Relaxed crystal structures

SrCoSbO5 (P21/c), relaxed in r2SCAN:
{"group": "P2_1/c", "cell": {"a": 6.038, "b": 7.814, "c": 8.744, "beta": 90.83}, "sites": [["Sr", "4e", 0.0065, 0.1351, 0.3363], ["Co", "4e", 0.4941, 0.0706, 0.6495], ["Sb", "4e", 0.2582, 0.5018, 0.5003], ["O", "4e", 0.0024, 0.1548, 0.0518], ["O", "4e", 0.2547, 0.0919, 0.7903], ["O", "4e", 0.2622, 0.5932, 0.7108], ["O", "4e", 0.3033, 0.5119, 0.0045], ["O", "4e", 0.4996, 0.6608, 0.4371]]}

SrCoRuO5 (P21/c), relaxed in HSE06:
{"group": "P2_1/c", "cell": {"a": 5.711, "b": 8.02, "c": 8.689, "beta": 90.81}, "sites": [["Sr", "4e", 0.0041, 0.1503, 0.3319], ["Co", "4e", 0.4956, 0.0703, 0.6472], ["Ru", "4e", 0.2715, 0.5022, 0.4996], ["O", "4e", 0.0012, 0.142, 0.0469], ["O", "4e", 0.262, 0.0874, 0.7944], ["O", "4e", 0.2687, 0.5862, 0.7063], ["O", "4e", 0.2906, 0.5084, 0.0032], ["O", "4e", 0.499, 0.6646, 0.434]]}
